Relaxed crystal structures

Rb3DyF6 (Fm-3m), relaxed in r2SCAN:
{"group": "Fm-3m", "cell": {"a": 9.572}, "sites": [["Rb", "4a", 0, 0, 0], ["Rb", "8c", 0.25, 0.25, 0.25], ["Dy", "4b", 0.5, 0.5, 0.5], ["F", "24e", 0.2744, 0, 0]]}

NaTl2AlF6 (Fm-3m), relaxed in r2SCAN:
{"group": "Fm-3m", "cell": {"a": 8.301}, "sites": [["Na", "4a", 0, 0, 0], ["Tl", "8c", 0.25, 0.25, 0.25], ["Al", "4b", 0.5, 0.5, 0.5], ["F", "24e", 0.2802, 0, 0]]}

NaTl2LuF6 (Fm-3m), relaxed in r2SCAN:
{"group": "Fm-3m", "cell": {"a": 8.742}, "sites": [["Na", "4a", 0, 0, 0], ["Tl", "8c", 0.25, 0.25, 0.25], ["Lu", "4b", 0.5, 0.5, 0.5], ["F", "24e", 0.2561, 0, 0]]}

LiTl2LuF6 (Fm-3m), relaxed in r2SCAN:
{"group": "Fm-3m", "cell": {"a": 8.479}, "sites": [["Li", "4a", 0, 0, 0], ["Tl", "8c", 0.25, 0.25, 0.25], ["Lu", "4b", 0.5, 0.5, 0.5], ["F", "24e", 0.2472, 0, 0]]}

Cs2NaLuF6 (Fm-3m), relaxed in r2SCAN:
{"group": "Fm-3m", "cell": {"a": 8.972}, "sites": [["Na", "4a", 0, 0, 0], ["Cs", "8c", 0.25, 0.25, 0.25], ["Lu", "4b", 0.5, 0.5, 0.5], ["F", "24e", 0.2607, 0, 0]]}

Cs2LiLuF6 (Fm-3m), relaxed in r2SCAN:
{"group": "Fm-3m", "cell": {"a": 8.764}, "sites": [["Li", "4a", 0, 0, 0], ["Cs", "8c", 0.25, 0.25, 0.25], ["Lu", "4b", 0.5, 0.5, 0.5], ["F", "24e", 0.2539, 0, 0]]}

Cs2TlLuF6 (Fm-3m), relaxed in r2SCAN:
{"group": "Fm-3m", "cell": {"a": 9.589}, "sites": [["Tl", "4a", 0, 0, 0], ["Cs", "8c", 0.25, 0.25, 0.25], ["Lu", "4b", 0.5, 0.5, 0.5], ["F", "24e", 0.2774, 0, 0]]}

Cs2TlGaF6 (Fm-3m), relaxed in r2SCAN:
{"group": "Fm-3m", "cell": {"a": 9.167}, "sites": [["Tl", "4a", 0, 0, 0], ["Cs", "8c", 0.25, 0.25, 0.25], ["Ga", "4b", 0.5, 0.5, 0.5], ["F", "24e", 0.2919, 0, 0]]}

Cs2TlGaF6 (R3), relaxed in r2SCAN:
{"group": "R3", "cell": {"a": 6.838, "c": 15.028}, "sites": [["Cs", "3a", 0, 0, 0], ["Cs", "3a", 0, 0, 0.2559], ["Ga", "3a", 0, 0, 0.5053], ["Tl", "3a", 0, 0, 0.7317], ["F", "9b", 0.7594, 0.8041, 0.584], ["F", "9b", 0.2487, 0.2063, 0.4346]]}

Cs2TlGaF6 (P-3m1), relaxed in r2SCAN:
{"group": "P-3m1", "cell": {"a": 6.37, "c": 6.773}, "sites": [["Cs", "2d", "1/3", "2/3", 0.3509], ["Tl", "1a", 0, 0, 0], ["Ga", "1b", 0, 0, 0.5], ["F", "6i", 0.1405, 0.8595, 0.6648]]}
